Relaxed surfaces of AgTmO2 (R-3m)

Miller indices refer to the conventional cell with roughly a = 3.4 Å, c = 18.5 Å. A slab's termination, or an adsorbate's site, needn't be the most stable one. Unless it was free, the lattice is the bulk crystal's, which may come from another functional.

A (01-12) slab (6 Ag, 12 O and 6 Tm atoms), relaxed in r2SCAN:
24
Lattice="3.4162 0 0 0 6.5092 0 0 0 30.6481" pbc="T T F"
O 0 2.764 7.804
Tm 1.708 1.644 8.386
Ag 0 4.707 8.417
O 0 0.21 8.864
O 1.708 1.816 10.512
Tm 0 0.48 11.072
Ag 1.708 3.787 11.131
O 1.708 5.754 11.742
O 0 0.96 13.263
Ag 0 2.933 13.88
Tm 1.708 6.204 13.925
O 0 4.897 14.53
O 1.708 0.053 16.118
Tm 0 5.256 16.724
Ag 1.708 2.018 16.768
O 1.708 3.991 17.386
O 0 5.706 18.906
Ag 0 1.163 19.517
Tm 1.708 4.471 19.576
O 0 3.135 20.136
O 1.708 4.741 21.784
Ag 1.708 0.243 22.231
Tm 0 3.306 22.262
O 1.708 2.186 22.844

A (01-18) slab (7 Ag, 14 O and 7 Tm atoms), relaxed in r2SCAN:
28
Lattice="3.4162 0 0 0 10.036 0 0 0 26.6836" pbc="T T F"
O 0 1.438 7.705
Tm 1.708 2.727 8.045
O 0 4.168 8.16
Ag 1.708 6.937 8.47
O 1.708 8.877 9.417
Tm 0 0.28 9.508
Ag 0 5.274 9.832
O 1.708 1.696 9.931
O 0 6.678 11.333
Ag 1.708 2.993 11.537
Tm 1.708 8.146 11.547
O 0 9.528 11.682
O 1.708 4.326 13.118
Ag 0 0.733 13.342
Tm 0 5.751 13.342
O 1.708 7.176 13.565
O 0 1.974 15.002
Tm 1.708 3.356 15.137
Ag 1.708 8.51 15.147
O 0 4.824 15.351
O 1.708 9.807 16.753
Ag 0 6.229 16.852
Tm 0 1.187 17.176
O 1.708 2.626 17.267
Ag 1.708 4.566 18.213
O 0 7.335 18.524
Tm 1.708 8.775 18.639
O 0 0.028 18.978

A (01-15) slab (14 Ag, 28 O and 14 Tm atoms), relaxed in r2SCAN:
56
Lattice="6.8324 0 0 1.7081 7.9242 0 0 0 31.5118" pbc="T T F"
Ag 1.688 7.426 8.497
O 3.411 4.444 8.739
O 6.834 4.398 8.772
O 6.829 1.618 8.909
O 3.417 1.697 8.948
Tm 5.095 3.098 8.945
Tm 1.734 3.092 8.953
Ag 3.451 5.986 10.041
Ag 6.795 5.961 10.055
Tm 3.417 1.114 11.01
O 1.709 2.6 11.036
O 5.123 2.604 11.03
Tm 6.831 1.187 11.129
O 3.402 7.657 11.248
O 6.846 7.651 11.246
Ag 1.714 4.231 12.316
Ag 5.117 4.24 12.298
O 3.416 0.791 13.279
O 6.832 0.791 13.311
Tm 3.421 7.3 13.449
Tm 6.827 7.302 13.453
O 1.708 5.868 13.572
O 5.125 5.865 13.57
Ag 3.416 2.408 14.562
Ag 6.833 2.41 14.589
O 3.418 6.868 15.634
O 6.831 6.874 15.641
Tm 1.708 5.443 15.756
Tm 5.124 5.443 15.756
O 3.418 4.012 15.871
O 6.831 4.018 15.878
Ag 1.708 0.552 16.923
Ag 5.125 0.554 16.95
O 1.709 5.018 17.94
O 5.124 5.021 17.942
Tm 3.421 3.584 18.059
Tm 6.827 3.586 18.063
O 1.708 2.171 18.201
O 5.124 2.171 18.233
Ag 5.131 6.646 19.214
Ag 1.702 6.655 19.196
O 3.402 3.236 20.266
O 6.847 3.23 20.264
Tm 1.709 1.775 20.383
O 3.418 0.358 20.481
O 6.832 0.362 20.476
Tm 5.123 1.848 20.502
Ag 3.454 4.926 21.457
Ag 6.797 4.9 21.471
O 1.711 1.344 22.603
O 5.123 1.265 22.564
Tm 1.682 7.795 22.559
Tm 5.154 7.788 22.567
O 3.415 6.488 22.74
O 6.838 6.442 22.773
Ag 1.728 3.461 23.015

A (0001) slab (6 Ag, 12 O and 6 Tm atoms), relaxed in r2SCAN:
24
Lattice="3.4162 0 0 0 5.917 0 0 0 33.9097" pbc="T T F"
Ag 0 1.815 8.352
O 1.708 2.906 9.613
O 0 0.06 9.766
Tm 0 3.974 10.641
Tm 1.708 0.976 10.878
O 0 2.052 11.813
O 1.708 4.874 11.767
Ag 1.708 4.863 13.839
Ag 0 2.049 13.868
O 0 1.972 15.924
O 1.708 4.931 15.91
Tm 0 0 16.955
Tm 1.708 2.959 16.955
O 1.708 0.986 17.999
O 0 3.945 17.985
Ag 0 3.868 20.042
Ag 1.708 1.054 20.07
O 1.708 1.043 22.143
O 0 3.865 22.097
Tm 1.708 4.941 23.031
Tm 0 1.943 23.268
O 0 5.857 24.144
O 1.708 3.011 24.297
Ag 0 4.102 25.558

A (0 1 -1 11) slab (14 Ag, 28 O and 14 Tm atoms), relaxed in r2SCAN:
56
Lattice="6.8324 0 0 1.7081 12.4962 0 0 0 25.5804" pbc="T T F"
O 1.627 4.012 8.19
O 5.044 3.973 8.25
Ag 6.796 12.279 8.418
Tm 3.345 5.161 8.758
Tm 6.746 5.165 8.773
O 5.017 6.622 8.975
O 1.574 6.773 8.971
O 3.418 1.093 9.284
O 6.742 1.102 9.277
Ag 7.26 8.838 9.524
Tm 1.657 2.399 9.646
Ag 3.277 8.871 9.587
Tm 5.071 2.499 9.844
O 3.316 3.806 10.445
O 6.81 3.813 10.46
O 6.823 10.727 10.579
O 3.404 10.73 10.754
Ag 5.137 7.303 10.869
Tm 1.703 12.222 11.018
Tm 5.085 12.219 11.027
Ag 1.747 6.983 11.07
O 1.683 1.068 11.53
O 5.096 1.032 11.606
Ag 3.395 4.867 12.225
Ag 6.834 4.859 12.265
O 1.745 8.364 12.639
O 5.106 8.361 12.613
Tm 6.837 9.727 12.764
Tm 3.411 9.784 12.816
O 1.671 11.147 12.941
O 5.143 11.15 12.968
Ag 1.706 2.156 13.315
Ag 5.145 2.147 13.355
O 3.444 5.982 13.974
O 6.857 5.947 14.05
Ag 6.794 0.032 14.51
Tm 1.713 7.289 14.563
Tm 5.164 7.292 14.554
Ag 5.112 12.208 14.711
O 6.845 8.781 14.826
O 3.425 8.784 15.001
O 1.731 3.202 15.12
O 5.224 3.208 15.135
Tm 3.469 4.516 15.736
Tm 6.884 4.616 15.934
Ag 6.971 10.64 15.994
Ag 2.988 10.673 16.057
O 1.799 5.912 16.303
O 5.123 5.922 16.296
O 0.134 0.242 16.61
O 3.523 0.392 16.605
Tm 1.795 1.85 16.808
Tm 5.195 1.853 16.823
Ag 3.453 7.232 17.162
O 3.497 3.041 17.33
O 6.914 3.003 17.39

A (0 1 -1 11) slab (7 Ag, 14 O and 7 Tm atoms), relaxed in r2SCAN with the first 10 atoms held:
28
Lattice="3.4162 0 0 1.7081 12.4962 0 0 0 25.257" pbc="T T F"
O 3.416 10.953 10.911
Tm 1.708 12.324 11.322
O 1.708 1.199 11.733
Ag 3.416 4.792 12.056
O 1.708 8.384 12.379
Tm 3.416 9.756 12.79
O 1.708 11.127 13.201
Ag 1.708 2.223 13.525
O 3.416 5.816 13.848
Tm 1.708 7.187 14.259
O 1.708 3.725 8.079
Ag 1.708 11.385 8.459
Tm 3.416 4.947 8.595
O 1.708 6.367 8.88
O 3.416 0.88 9.358
Ag 3.416 9.29 9.424
Tm 1.708 2.311 9.697
O 3.416 3.654 10.312
Ag 1.708 7.363 10.606
O 3.416 8.631 14.661
Ag 1.708 12.261 14.921
O 1.708 3.269 15.26
Tm 3.416 4.751 15.896
Ag 3.417 10.337 15.977
O 1.708 6.032 16.072
O 3.416 0.611 16.723
Tm 1.708 2.058 17.009
O 3.416 3.263 17.512

A (1 0 -1 10) slab (7 Ag, 14 O and 7 Tm atoms), relaxed in r2SCAN:
28
Lattice="3.4162 0 0 0 11.6505 0 0 0 25.0957" pbc="T T F"
O 1.388 1.626 8.146
O 3.235 5.078 8.059
Ag 2.18 10.06 8.418
Tm 3.135 3.026 8.529
Tm 1.548 5.837 9.208
O 1.67 8.136 9.288
Ag 0.647 0.323 9.555
O 1.458 3.739 9.771
O 3.3 6.211 10.739
Tm 3.384 8.361 10.738
O 3.411 10.696 11.069
Ag 1.597 2.645 11.453
O 1.68 8.678 12.104
Ag 3.411 4.993 12.539
Tm 1.703 10.818 12.539
O 1.726 1.309 12.974
Ag 1.809 7.342 13.626
O 3.411 10.941 14.01
Tm 0.021 1.626 14.34
O 0.105 3.775 14.34
O 1.948 6.247 15.308
Ag 2.758 9.664 15.524
O 1.735 1.85 15.79
Tm 1.857 4.15 15.871
Tm 0.271 6.96 16.55
Ag 1.225 11.577 16.66
O 2.017 8.361 16.933
O 0.17 4.908 17.019

A (1 1 -2 12) slab (9 Ag, 18 O and 9 Tm atoms), relaxed in r2SCAN:
36
Lattice="5.917 0 0 1.9723 9.2283 0 0 0 25.2458" pbc="T T F"
O 2.839 2.276 7.829
Tm 2.602 0.276 8.418
Ag 1.647 3.979 8.445
O 3.886 7.427 8.4
O 0.651 0.572 9.013
Tm 1.992 7.8 9.296
Ag 4.074 3.023 9.364
O 6.903 5.815 9.445
O 5.88 8.617 9.905
Tm 4.926 6.555 10.143
Ag 0.714 1.986 10.458
O 3.991 4.665 10.712
O 2.958 7.278 11.097
Tm 1.966 5.304 11.425
Ag 3.969 0.746 11.516
O 0.987 3.4 11.908
O 5.928 6.095 12.159
Tm 4.931 4.101 12.623
Ag 2.959 8.716 12.623
O 3.934 2.107 13.086
O 2.957 4.803 13.338
Ag 5.893 7.457 13.73
Tm 1.979 2.899 13.821
O 0.987 0.924 14.149
O 5.871 3.538 14.534
Ag 3.231 6.217 14.788
Tm 4.936 1.647 15.103
O 5.954 8.814 15.34
O 2.959 2.388 15.801
Tm 1.952 0.403 15.95
Ag 5.788 5.18 15.882
O 3.294 7.631 16.233
O 5.976 0.776 16.845
Ag 2.298 4.224 16.801
Tm 7.259 7.927 16.828
O 7.023 5.926 17.416

A (11-23) slab (14 Ag, 28 O and 14 Tm atoms), relaxed in r2SCAN:
56
Lattice="6.5092 0 0 1.7929 11.6974 0 0 0 26.8276" pbc="T T F"
O 4.711 7.944 7.744
Tm 4.714 10.077 8.119
O 3.918 0.219 8.211
Ag 6.475 6.915 8.417
Ag 7.658 11.669 8.647
O 3.14 11.303 8.91
O 1.737 6.025 9.129
Tm 2.632 1.52 9.409
Tm 3.356 7.375 9.366
O 3.633 3.337 9.688
O 4.652 9.306 10.043
Ag 5.575 3.012 10.195
O 1.074 2.707 10.543
Ag 6.61 8.952 10.485
O 2.114 8.639 10.643
Tm 2.242 4.609 10.735
Tm 3.185 10.498 11.047
O 3.701 6.314 11.164
O 2.715 0.57 11.29
Ag 5.656 6.055 11.769
Ag 4.669 0.298 11.86
O 1.108 5.805 12.327
O 0.118 0.006 12.365
Tm 1.391 1.828 12.609
Tm 2.432 7.565 12.567
O 2.737 3.556 12.792
O 3.616 9.451 12.954
Ag 4.716 3.268 13.414
Ag 5.613 9.117 13.414
O 7.609 8.782 13.873
O 6.695 2.98 14.035
Tm 1.532 4.708 14.218
Tm 2.284 10.669 14.261
O 1.815 0.731 14.501
O 2.806 6.53 14.463
Ag 4.764 6.238 14.967
Ag 3.777 0.481 15.059
O 6.718 5.966 15.538
O 5.732 0.222 15.664
Tm 1.531 7.736 15.78
Tm 0.682 1.927 16.092
O 2.603 9.594 16.185
O 1.85 3.828 16.284
Ag 4.616 9.281 16.343
Ag 3.857 3.523 16.633
O 6.574 8.927 16.785
O 5.799 3.199 17.14
Tm 6.801 5.016 17.419
Tm 7.87 10.858 17.462
O 1.186 0.511 17.698
O 1.577 6.93 17.918
Ag 3.568 6.565 18.181
Ag 4.751 11.318 18.411
O 5.515 6.316 18.617
Tm 6.512 8.156 18.709
O 6.514 10.289 19.084
